Relaxed structures from a DFT study of F on O's site in amorphous In-Zn oxide (In:Zn = 1:1)

They can include metastable forms and reference structures, such as a clean host or a free molecule. Learned potentials proposed many of the starting structures, and made any amorphous part.

A periodic cell (FIn36O89Zn36, charge +1), relaxed in r2SCAN:
162
Lattice="12.7836 0 0 0 12.7836 0 0 0 12.7836" pbc="T T T"
O 8.19 5.277 0.203
O 5.344 7.04 0.223
O 2.197 3.739 0.311
Zn 8.62 0.79 0.45
In 10.358 5.584 0.355
Zn 0.996 2.257 0.515
In 7.577 7.257 0.498
O 9.697 7.689 0.542
In 4.463 12.252 0.451
O 10.721 1.013 0.582
Zn 5.947 2.474 0.557
Zn 5.406 9.184 0.598
Zn 1.532 10.295 0.747
O 12.177 6.395 0.897
O 7.893 2.621 1.03
O 2.496 6.624 1.01
O 10.715 10.433 1.15
In 11.602 8.42 1.246
Zn 10.674 2.835 1.293
In 1.04 5.143 1.438
In 8.572 10.496 1.456
O 12.524 3.413 1.602
O 5.42 4.12 1.621
O 7.129 9.03 1.586
In 11.867 12.342 1.569
O 2.863 11.359 1.718
O 3.983 1.29 1.972
O 4.153 8.711 1.972
O 8.543 12.51 1.993
O 0.771 0.897 2.083
O 5.672 11.604 2.131
In 7.737 4.427 2.16
O 9.984 4.426 2.24
O 0.636 9.251 2.176
Zn 5.015 6.831 2.268
O 6.987 6.496 2.591
In 2.282 7.899 2.71
In 3.932 3.255 2.803
In 2.488 0.214 2.986
O 2.001 3.795 3.171
In 4.309 10.4 3.2
In 5.776 0.51 3.336
O 0.866 6.382 3.31
In 0.211 2.528 3.451
Zn 7.149 8.275 3.525
O 11.09 8.387 3.527
O 11.551 11.742 3.53
Zn 12.316 9.973 3.723
O 8.67 10.202 3.711
In 9.446 12.283 3.787
O 10.999 1.831 3.876
O 3.841 6.686 3.856
O 5.393 2.404 4.056
O 8.158 3.991 4.166
In 10.23 3.794 4.341
O 3.983 12.31 4.318
In 11.865 6.681 4.388
O 2.873 9.261 4.375
O 5.722 9.359 4.445
O 7.337 12.669 4.579
F 1.408 1.183 4.784
Zn 9.692 8.92 4.806
Zn 7.058 10.71 4.839
O 12.479 4.108 4.853
In 1.57 5.186 4.904
Zn 8.072 5.841 5.111
Zn 6.679 3.24 5.185
O 10.171 5.819 5.18
Zn 4.416 5.577 5.316
O 8.06 7.835 5.317
Zn 4.351 8.217 5.296
O 6.217 5.156 5.471
Zn 1.895 10.25 5.623
O 3.165 4.202 5.653
O 12.761 9.935 5.665
Zn 10.994 1.165 5.751
O 9.809 12.396 5.798
O 0.377 6.666 6.028
Zn 4.095 12.689 6.23
Zn 11.262 11.097 6.342
O 10.403 2.921 6.402
O 2.333 11.809 6.62
In 7.865 0.091 6.694
O 7.261 2.218 6.725
O 10.178 9.469 6.724
O 7.409 10.75 6.747
Zn 12.123 3.772 6.848
O 4.728 7.098 6.887
Zn 0.432 8.394 6.895
O 12.108 0.09 7.022
In 1.319 0.817 7.077
O 8.307 4.983 7.135
Zn 10.011 5.985 7.169
O 5.751 12.756 7.168
In 8.068 8.869 7.272
O 3.442 1.488 7.376
O 2.297 8.969 7.395
O 0.879 2.847 7.526
In 6.283 5.571 7.514
Zn 5.568 1.895 7.692
In 2.9 3.623 7.657
In 8.851 3.025 7.846
O 5.048 3.914 8.005
O 2.297 5.639 7.985
O 9.183 0.901 8.243
O 11.475 5.119 8.151
Zn 2.4 10.742 8.249
O 9.169 7.356 8.296
Zn 6.009 11.135 8.334
In 3.287 7.423 8.45
Zn 11.169 0.659 8.622
Zn 10.62 8.71 8.569
O 12.444 8.09 8.719
In 0.475 6.032 8.893
O 6.73 9.269 8.905
O 4.117 11.391 9.043
O 1.441 0.583 9.211
O 6.544 5.962 9.515
In 3.547 0.758 9.575
O 11.451 2.287 9.62
O 5.428 1.679 9.681
Zn 0.703 2.481 9.707
O 8.878 3.985 9.725
Zn 8.515 6.03 9.702
O 2.918 2.976 9.817
O 7.264 11.932 9.769
O 1.411 10.619 9.916
Zn 9.01 0.062 10.019
In 4.958 3.811 10.084
Zn 6.112 7.757 10.075
O 9.824 9.605 10.128
In 11.026 4.29 10.174
O 1.775 7.137 10.233
O 4.234 8.259 10.182
O 0.405 4.461 10.332
O 10.962 12.463 10.451
In 0.646 8.821 10.596
In 7.714 10.097 10.69
In 3.657 10.327 10.811
Zn 6.565 0.63 10.86
O 10.166 6.134 10.888
In 1.009 12.41 11.056
O 3.854 5.293 11.221
Zn 2.16 4.223 11.254
Zn 9.971 8 11.309
O 7.621 8.085 11.334
O 8.428 1.35 11.365
Zn 11.23 1.493 11.496
O 3.134 12.431 11.492
O 0.448 1.558 11.623
In 8.289 3.448 11.744
O 6.173 3.706 11.722
In 10.8 10.783 11.749
In 3.226 7.229 11.92
O 11.826 8.873 11.861
O 2.331 9.215 12.108
O 5.312 10.52 12.068
O 10.447 3.6 12.157
O 8.707 11.127 12.214
O 5.88 0.766 12.614
Zn 5.147 5.105 12.713
O 0.111 11.458 12.683

A periodic cell (FIn36O89Zn36, charge +1), relaxed in HSE06:
162
Lattice="12.7836 0 0 0 12.7836 0 0 0 12.7836" pbc="T T T"
O 8.186 5.29 0.197
O 5.343 7.054 0.216
O 2.185 3.751 0.321
In 10.349 5.588 0.346
Zn 8.641 0.828 0.483
Zn 0.997 2.258 0.527
Zn 5.973 2.497 0.54
In 7.583 7.269 0.478
O 9.705 7.686 0.528
In 4.433 12.262 0.475
O 10.732 1.028 0.589
Zn 5.411 9.188 0.609
Zn 1.524 10.289 0.746
O 12.165 6.39 0.885
O 7.903 2.65 1.028
O 2.482 6.638 0.997
O 10.735 10.411 1.142
In 11.613 8.407 1.239
Zn 10.697 2.86 1.289
In 1.035 5.158 1.425
In 8.608 10.472 1.416
O 12.539 3.43 1.612
O 5.412 4.125 1.603
O 7.15 9.038 1.561
In 11.848 12.349 1.574
O 2.837 11.361 1.736
O 3.931 1.278 1.99
O 4.148 8.711 1.984
O 8.595 12.465 1.97
O 0.75 0.894 2.103
O 9.986 4.446 2.236
In 7.756 4.451 2.153
O 0.638 9.229 2.171
O 5.628 11.627 2.16
Zn 5.024 6.839 2.269
O 6.995 6.51 2.572
In 2.289 7.89 2.709
In 3.928 3.243 2.754
In 2.459 0.205 2.998
O 2.022 3.783 3.182
In 4.288 10.397 3.202
O 0.872 6.37 3.291
In 5.719 0.501 3.378
In 0.223 2.546 3.451
Zn 7.17 8.297 3.509
O 11.1 8.365 3.526
O 11.518 11.725 3.514
Zn 12.315 9.962 3.713
O 8.651 10.165 3.702
In 9.409 12.218 3.787
O 11.021 1.88 3.868
O 3.843 6.681 3.859
O 5.388 2.412 4.023
O 8.163 4.01 4.154
In 10.232 3.807 4.336
O 3.944 12.306 4.335
In 11.882 6.671 4.379
O 2.866 9.263 4.372
O 5.715 9.358 4.43
O 7.316 12.658 4.567
F 1.389 1.178 4.791
Zn 9.699 8.899 4.801
Zn 7.041 10.701 4.849
O 12.493 4.118 4.854
In 1.575 5.18 4.88
Zn 8.069 5.837 5.136
Zn 6.681 3.237 5.161
O 10.192 5.817 5.173
Zn 4.415 5.579 5.331
O 8.063 7.833 5.322
Zn 4.351 8.211 5.283
O 6.213 5.143 5.497
Zn 1.9 10.252 5.636
Zn 10.985 1.176 5.72
O 3.143 4.234 5.693
O 12.769 9.937 5.655
O 9.796 12.415 5.774
O 0.404 6.674 5.988
Zn 11.272 11.115 6.326
Zn 4.072 12.689 6.254
O 10.401 2.93 6.399
O 2.314 11.812 6.647
In 7.856 0.096 6.676
O 7.247 2.217 6.721
O 10.186 9.485 6.71
O 7.432 10.757 6.745
Zn 12.13 3.774 6.846
O 4.717 7.09 6.89
Zn 0.452 8.38 6.886
O 12.096 0.109 7.015
In 1.306 0.815 7.098
O 8.307 4.984 7.145
Zn 10.028 5.969 7.163
O 5.751 12.746 7.164
In 8.09 8.874 7.254
O 3.433 1.489 7.396
O 2.304 8.967 7.407
O 0.881 2.838 7.537
In 6.269 5.547 7.528
Zn 5.563 1.881 7.713
In 2.889 3.626 7.673
In 8.843 3.023 7.826
O 5.035 3.908 8.045
O 2.294 5.638 8.036
O 9.163 0.905 8.234
O 11.497 5.12 8.159
O 9.197 7.366 8.264
Zn 2.397 10.736 8.269
In 3.287 7.42 8.448
Zn 6.022 11.143 8.352
Zn 10.651 8.701 8.536
Zn 11.149 0.665 8.619
O 12.472 8.075 8.718
In 0.48 6.027 8.93
O 6.772 9.276 8.886
O 4.112 11.383 9.064
O 1.436 0.571 9.221
O 6.574 6.006 9.484
In 3.53 0.741 9.58
O 11.453 2.284 9.632
O 5.402 1.65 9.699
Zn 0.7 2.476 9.718
O 8.892 3.968 9.71
Zn 8.532 6.028 9.663
O 2.899 2.966 9.829
O 7.266 11.918 9.799
O 1.395 10.621 9.931
Zn 8.993 0.093 10.029
In 4.92 3.762 10.108
Zn 6.115 7.783 10.062
O 9.88 9.583 10.116
In 11.024 4.28 10.171
O 4.225 8.263 10.171
O 1.771 7.134 10.261
O 0.391 4.461 10.351
O 10.94 12.459 10.45
In 0.662 8.819 10.595
In 7.809 10.075 10.632
In 3.65 10.331 10.828
Zn 6.545 0.604 10.896
O 10.167 6.123 10.874
In 1.021 12.41 11.071
O 3.859 5.288 11.221
Zn 2.156 4.233 11.264
Zn 10.022 7.987 11.307
O 7.607 8.113 11.336
O 8.4 1.356 11.387
Zn 11.245 1.471 11.496
O 3.119 12.439 11.495
O 0.455 1.548 11.634
In 8.297 3.456 11.731
O 6.19 3.719 11.694
In 10.83 10.779 11.744
In 3.228 7.228 11.916
O 11.854 8.878 11.862
O 2.33 9.213 12.102
O 5.232 10.551 12.127
O 10.435 3.618 12.156
O 8.75 11.083 12.187
O 5.823 0.786 12.629
Zn 5.178 5.123 12.691
O 0.099 11.475 12.689

A periodic cell (FIn36O89Zn36, charge -1), relaxed in r2SCAN:
162
Lattice="12.7836 0 0 0 12.7836 0 0 0 12.7836" pbc="T T T"
O 2.184 3.766 0.242
O 8.16 5.287 0.219
O 5.322 6.899 0.247
In 10.312 5.607 0.341
Zn 8.654 0.759 0.474
Zn 1.027 2.255 0.513
In 7.479 7.266 0.524
O 10.707 1.024 0.568
Zn 6.008 2.463 0.592
O 9.661 7.721 0.56
In 4.183 12.48 0.577
Zn 1.492 10.264 0.685
O 12.162 6.383 0.783
Zn 5.52 9.699 0.851
O 7.935 2.618 1.047
O 2.44 6.703 0.964
O 10.787 10.412 1.143
In 11.625 8.382 1.203
Zn 10.68 2.858 1.282
In 1.035 5.175 1.369
In 8.691 10.405 1.504
O 12.523 3.455 1.556
O 2.814 11.293 1.644
In 11.888 12.367 1.55
O 5.383 4.011 1.651
O 7.16 9.021 1.683
O 0.731 0.935 2.041
O 4.216 8.736 1.973
O 5.542 11.498 2.033
O 8.493 12.446 1.986
O 0.618 9.23 2.124
O 3.757 1.136 2.197
In 7.728 4.434 2.176
O 9.977 4.453 2.232
Zn 4.939 6.823 2.229
O 6.926 6.478 2.63
In 2.278 7.925 2.716
In 3.919 3.146 2.908
O 2.009 3.812 3.113
O 0.81 6.407 3.222
In 2.207 12.677 3.196
In 5.752 0.395 3.339
In 4.242 10.345 3.322
In 0.23 2.585 3.41
O 11.474 11.762 3.501
Zn 7.011 8.215 3.636
O 11.112 8.387 3.556
O 3.656 6.485 3.695
Zn 12.297 10.002 3.672
O 8.665 10.192 3.764
In 9.398 12.264 3.798
O 11.021 1.898 3.855
O 5.477 2.331 4.021
O 8.182 4.016 4.181
In 10.264 3.846 4.334
O 2.738 9.265 4.443
O 4.225 12.18 4.437
In 11.928 6.699 4.453
O 5.623 9.317 4.622
O 7.341 12.62 4.582
O 12.512 4.22 4.821
In 1.708 5.249 4.754
Zn 9.694 8.892 4.819
Zn 7.017 10.661 4.892
F 1.287 1.471 4.952
Zn 1.647 10.864 5.043
Zn 8.079 5.849 5.135
Zn 6.675 3.255 5.167
O 10.19 5.864 5.192
Zn 4.467 5.834 5.289
O 8.055 7.839 5.364
O 6.213 5.169 5.466
O 3.284 4.29 5.61
Zn 11.039 1.183 5.702
O 12.777 10.001 5.66
Zn 4.044 8.578 5.799
O 9.822 12.437 5.803
O 0.556 6.729 5.994
Zn 11.261 11.11 6.347
Zn 4.145 12.651 6.29
O 10.456 2.943 6.392
O 2.333 11.81 6.611
In 7.888 0.103 6.691
O 7.295 2.24 6.705
O 10.186 9.482 6.737
Zn 12.194 3.808 6.791
Zn 0.71 8.512 6.764
O 7.437 10.76 6.785
O 12.106 0.113 7.024
O 4.776 7.087 6.951
In 1.324 0.828 7.074
O 8.331 4.996 7.139
O 5.81 0 7.235
Zn 10.032 6.01 7.168
O 2.621 8.869 7.348
In 8.119 8.889 7.338
O 3.476 1.486 7.362
In 6.297 5.546 7.515
O 0.906 2.873 7.552
In 2.942 3.618 7.576
Zn 5.624 1.906 7.723
In 8.895 3.035 7.823
O 5.084 3.887 8.022
O 2.349 5.592 8.026
O 11.504 5.138 8.118
Zn 2.457 10.661 8.147
O 9.181 0.921 8.261
O 9.236 7.365 8.322
Zn 6.057 11.143 8.363
Zn 11.163 0.681 8.616
In 3.365 7.309 8.584
O 12.573 8.15 8.608
Zn 10.717 8.73 8.569
In 0.499 6.073 8.821
O 6.752 9.271 8.938
O 4.139 11.383 9.02
O 1.448 0.598 9.195
In 3.55 0.753 9.536
O 6.58 5.949 9.511
O 11.468 2.302 9.627
O 5.429 1.66 9.713
Zn 0.731 2.507 9.689
O 8.9 3.972 9.718
Zn 8.541 6.018 9.689
O 2.921 2.968 9.793
O 1.441 10.608 9.82
O 7.261 11.948 9.819
Zn 8.993 0.073 10.037
In 4.943 3.777 10.1
Zn 6.176 7.738 10.091
O 9.825 9.609 10.101
In 11.048 4.311 10.166
O 1.816 7.126 10.235
O 4.308 8.237 10.23
O 0.404 4.507 10.291
O 10.943 12.48 10.444
In 0.698 8.825 10.565
In 7.57 10.121 10.823
In 3.765 10.342 10.816
Zn 6.51 0.592 10.939
O 10.162 6.141 10.889
In 1.01 12.384 10.995
Zn 2.149 4.283 11.193
O 3.863 5.295 11.187
Zn 9.882 8.018 11.298
O 8.361 1.326 11.406
O 7.675 8.052 11.354
Zn 11.271 1.494 11.494
O 3.138 12.415 11.464
O 0.48 1.546 11.606
In 8.295 3.441 11.742
O 6.181 3.673 11.729
In 10.809 10.756 11.707
O 11.855 8.856 11.814
O 5.558 10.412 11.889
In 3.334 7.271 11.963
O 10.435 3.608 12.145
O 2.386 9.253 12.05
O 8.742 11.073 12.262
O 0.091 11.46 12.619
O 5.732 0.779 12.663
Zn 5.077 5.001 12.75

A periodic cell (FIn36O89Zn36, charge -1), relaxed in HSE06:
162
Lattice="12.7836 0 0 0 12.7836 0 0 0 12.7836" pbc="T T T"
O 8.153 5.3 0.217
O 5.32 6.908 0.247
O 2.163 3.779 0.253
In 10.302 5.621 0.327
Zn 8.672 0.796 0.504
Zn 1.005 2.266 0.515
In 7.475 7.274 0.513
O 9.668 7.719 0.546
O 10.717 1.044 0.566
Zn 6.033 2.484 0.583
In 4.163 12.498 0.6
Zn 1.486 10.25 0.667
O 12.149 6.383 0.773
O 2.427 6.722 0.945
Zn 5.53 9.724 0.875
O 7.945 2.647 1.051
O 10.802 10.391 1.125
In 11.638 8.378 1.175
Zn 10.698 2.888 1.275
In 1.028 5.195 1.353
In 8.723 10.384 1.481
In 11.862 12.369 1.539
O 12.532 3.478 1.571
O 5.36 4.009 1.636
O 2.807 11.289 1.611
O 7.183 9.029 1.66
O 0.696 0.939 2.034
O 4.214 8.746 1.98
O 5.514 11.513 2.046
O 8.558 12.411 1.968
O 0.623 9.21 2.11
O 3.711 1.099 2.233
In 7.757 4.46 2.172
O 9.98 4.479 2.228
Zn 4.949 6.838 2.234
O 6.936 6.49 2.617
In 2.286 7.916 2.714
In 3.911 3.111 2.858
O 2.028 3.786 3.133
O 0.821 6.388 3.198
In 2.131 12.628 3.166
In 4.226 10.342 3.332
In 5.708 0.375 3.385
In 0.237 2.596 3.409
O 11.446 11.744 3.471
Zn 7.05 8.236 3.63
O 11.12 8.37 3.56
O 3.661 6.487 3.698
Zn 12.296 9.992 3.659
O 11.035 1.942 3.849
O 8.643 10.159 3.761
In 9.375 12.206 3.804
O 5.473 2.328 3.984
O 8.19 4.032 4.17
In 10.268 3.859 4.329
In 11.941 6.684 4.426
O 2.738 9.252 4.439
O 4.29 12.111 4.502
O 5.625 9.301 4.607
O 7.341 12.615 4.571
In 1.709 5.243 4.735
O 12.52 4.235 4.819
Zn 9.704 8.879 4.824
Zn 6.989 10.661 4.91
F 1.192 1.488 5
Zn 6.678 3.247 5.136
Zn 1.666 10.887 5.053
Zn 8.079 5.846 5.161
O 10.209 5.861 5.183
Zn 4.462 5.81 5.292
O 8.066 7.837 5.382
O 6.212 5.154 5.482
O 0.005 10.012 5.642
Zn 11.039 1.194 5.68
O 3.249 4.317 5.657
Zn 4.048 8.565 5.788
O 9.817 12.457 5.784
O 0.573 6.743 5.937
Zn 11.278 11.127 6.343
Zn 4.133 12.646 6.325
O 10.456 2.952 6.392
O 2.319 11.824 6.648
In 7.884 0.112 6.674
O 7.283 2.245 6.699
Zn 0.722 8.505 6.739
O 10.197 9.504 6.737
Zn 12.204 3.813 6.789
O 7.455 10.77 6.788
O 12.093 0.127 7.033
O 4.756 7.069 6.954
In 1.311 0.83 7.098
O 5.822 0.004 7.248
O 8.33 5.002 7.154
Zn 10.053 6 7.158
In 8.147 8.906 7.339
O 3.472 1.494 7.383
O 2.623 8.87 7.355
In 6.279 5.528 7.517
O 0.905 2.868 7.575
In 2.924 3.625 7.6
Zn 5.619 1.906 7.737
In 8.888 3.036 7.803
O 5.068 3.889 8.056
O 11.523 5.14 8.129
O 2.33 5.592 8.071
Zn 2.452 10.655 8.168
O 9.157 0.929 8.255
O 9.262 7.375 8.293
Zn 6.078 11.157 8.38
Zn 11.137 0.687 8.62
In 3.353 7.309 8.577
O 12.596 8.133 8.605
Zn 10.742 8.727 8.557
In 0.495 6.071 8.869
O 6.788 9.285 8.935
O 4.138 11.372 9.036
O 1.456 0.589 9.21
In 3.543 0.738 9.531
O 6.608 5.982 9.474
O 11.469 2.298 9.645
Zn 8.559 6.004 9.635
O 5.401 1.647 9.729
Zn 0.728 2.501 9.702
O 8.912 3.951 9.704
O 2.906 2.965 9.808
O 1.401 10.617 9.82
O 7.25 11.947 9.856
Zn 8.968 0.094 10.045
In 4.912 3.745 10.12
Zn 6.186 7.752 10.072
O 9.853 9.593 10.095
In 11.044 4.301 10.169
O 4.307 8.226 10.213
O 0.386 4.51 10.318
O 1.817 7.131 10.254
O 10.908 12.473 10.442
In 0.713 8.829 10.556
In 7.572 10.12 10.831
In 3.797 10.338 10.828
O 10.158 6.133 10.872
Zn 6.492 0.596 10.968
In 1.04 12.376 11.012
Zn 2.147 4.292 11.203
O 3.869 5.289 11.189
Zn 9.865 8.009 11.288
O 8.339 1.338 11.426
O 7.671 8.064 11.357
Zn 11.286 1.455 11.487
O 3.153 12.403 11.466
O 0.49 1.527 11.61
In 8.301 3.451 11.733
O 6.196 3.683 11.706
In 10.819 10.74 11.685
O 11.885 8.864 11.806
O 5.574 10.389 11.889
In 3.34 7.272 11.956
O 2.407 9.26 12.026
O 10.419 3.636 12.148
O 8.768 11.034 12.249
O 0.08 11.471 12.614
O 5.691 0.801 12.682
Zn 5.102 5.014 12.738
